Relaxed surfaces of Cs2TlBiSe3 (P-1)

Miller indices refer to the conventional cell with roughly a = 10.3 Å, b = 12.8 Å, c = 16.7 Å, alpha = 95.1°, beta = 92.1°, gamma = 89.7°. A slab's termination, or an adsorbate's site, needn't be the most stable one. Unless it was free, the lattice is the bulk crystal's, which may come from another functional.

A (-111) slab (24 Bi, 48 Cs, 72 Se and 24 Tl atoms), relaxed in r2SCAN+rVV10 with the first 66 atoms held:
168
Lattice="16.4187 0 0 4.7427 18.5916 0 0 0 40.2116" pbc="T T F"
Cs 7.758 15.671 15.865
Se 17.118 18.156 15.881
Se 20.531 16.199 16.121
Se 13.825 6.418 16.502
Se 11.449 16.216 16.469
Se 9.713 2.376 16.643
Se 7.336 12.174 16.61
Se 0.63 2.393 16.991
Se 4.044 0.435 17.231
Cs 13.403 2.921 17.247
Bi 7.319 3.066 17.634
Se 4.859 8.911 17.619
Tl 3.475 3.316 17.822
Tl 2.067 7.894 17.783
Bi 18.719 17.227 17.824
Cs 10.761 12.943 17.87
Cs 4.052 13.105 17.9
Bi 14.702 8.352 18.109
Cs 15.109 12.273 18.054
Se 17.317 15.011 18.264
Cs 14.484 17.857 18.321
Cs 8.631 9.011 18.369
Se 12.355 9.697 18.352
Se 8.015 5.438 18.588
Tl 11.78 6.751 18.984
Cs 5.815 17.888 19.049
Se 18.105 10.535 19.219
Tl 10.132 3.485 19.398
Se 7.885 14.927 19.399
Se 13.12 14.989 19.754
Se 7.67 1.786 19.949
Cs 10.442 17.346 19.971
Bi 3.999 9.545 20.101
Bi 7.059 12.526 20.111
Cs 17.035 4.725 20.241
Se 15.064 1.694 20.262
Se 14.357 7.083 20.457
Se 3.173 7.145 20.813
Tl 17.344 18.586 20.813
Se 9.372 11.537 20.993
Cs 5.243 4.184 21.163
Tl 15.697 15.321 21.228
Se 19.462 16.633 21.623
Cs 18.846 13.061 21.842
Cs 12.993 4.214 21.891
Se 10.16 7.06 21.948
Se 15.122 12.375 21.859
Bi 12.775 13.719 22.102
Cs 12.367 9.799 22.157
Cs 7.006 8.967 22.311
Cs 16.715 9.129 22.342
Tl 2.841 0.164 22.39
Bi 8.757 4.844 22.387
Tl 8.991 14.177 22.429
Bi 15.415 0.414 22.578
Se 6.199 13.161 22.592
Cs 9.331 0.559 22.965
Se 2.272 3.045 22.981
Se 5.685 1.087 23.221
Se 13.021 1.104 23.569
Se 3.722 9.898 23.602
Se 16.028 5.856 23.743
Se 13.651 15.654 23.71
Se 6.945 5.873 24.091
Se 10.359 3.915 24.33
Cs 3.3 6.401 24.347
Tl 11.894 11.815 7.954
Se 11.319 14.515 8.811
Se 14.445 12.18 9.573
Se 8.459 17.639 9.581
Cs 13.519 8.776 9.799
Cs 11.967 17.811 9.888
Se 8.505 2.455 10.173
Bi 6.011 18.086 10.429
Cs 8.221 14.071 10.467
Tl 13.13 4.173 10.677
Bi 12.471 13.349 10.904
Se 6.062 5.823 10.959
Cs 4.577 9.082 11.016
Se 15.543 6.017 11.069
Se 10.858 11.213 11.067
Bi 8.568 4.81 11.325
Cs 8.698 8.606 11.263
Cs 2.604 4.98 11.415
Tl 5.84 2.885 11.751
Se 1.768 1.657 11.896
Se 11.608 6.628 11.971
Se 18.557 11.268 12.159
Tl 8.675 18.223 12.442
Se 6.79 11.452 12.549
Se 6.175 16.445 12.544
Cs 15.777 13.229 12.662
Bi 17.112 9.139 12.829
Se 13.589 16.61 13.102
Cs 10.599 1.441 13.156
Bi 13.942 6.245 13.213
Cs 4.298 13.708 13.462
Tl 10.986 15.118 13.63
Se 13.556 3.643 13.693
Se 7.994 3.841 13.729
Cs 15.364 0.444 13.886
Se 2.796 7.857 13.918
Tl 9.442 11.847 13.876
Cs 12.439 9.552 14.614
Cs 6.73 0.703 14.777
Se 3.846 3.476 14.802
Se 8.736 8.854 14.799
Se 12.896 13.043 14.787
Cs 17.003 5.251 15.006
Bi 6.459 10.267 14.998
Cs 5.856 6.328 15.14
Se 16.108 10.034 15.143
Bi 2.408 1.304 15.274
Tl 19.081 10.57 15.253
Tl 17.633 15.331 15.295
Cs 10.399 5.698 15.408
Bi 13.791 15.435 15.5
Bi 13.685 6.637 24.711
Cs 17.077 16.373 24.804
Bi 3.907 2.176 24.938
Tl 9.844 6.74 24.916
Tl 8.396 11.502 24.958
Se 11.369 12.037 25.069
Cs 5.202 15.744 25.072
Bi 4.599 11.804 25.214
Cs 10.474 16.821 25.205
Se 2.47 0.003 25.41
Cs 16.004 2.777 25.435
Se 14.581 9.029 25.424
Se 18.74 13.217 25.413
Cs 15.038 12.519 25.597
Cs 7.37 3.036 26.326
Tl 18.035 10.225 26.335
Se 8.262 14.214 26.293
Se 19.483 18.231 26.483
Se 13.921 18.428 26.519
Tl 16.491 6.954 26.581
Cs 6.76 8.363 26.75
Bi 13.535 15.827 26.998
Cs 12.135 2.039 27.055
Se 13.887 5.462 27.11
Bi 10.365 12.933 27.383
Cs 11.7 8.843 27.55
Se 4.883 5.626 27.668
Se 4.268 10.619 27.662
Tl 2.383 3.849 27.769
Se 8.919 10.803 28.052
Se 15.869 15.443 28.241
Se 4.548 1.823 28.316
Tl 0.475 0.594 28.461
Cs 8.454 17.091 28.797
Cs 18.779 13.465 28.948
Bi 18.909 17.261 28.887
Se 16.619 10.859 29.144
Se 11.933 16.055 29.143
Cs 6.481 12.99 29.196
Bi 15.005 8.723 29.307
Se 4.996 16.248 29.252
Tl 14.346 17.899 29.535
Cs 2.837 8 29.744
Bi 5.047 3.985 29.783
Se 14.229 1.025 30.038
Cs 15.51 4.26 30.324
Cs 13.958 13.296 30.412
Se 2.599 4.432 30.631
Se 13.032 9.892 30.638
Se 16.158 7.557 31.401
Tl 15.583 10.256 32.258
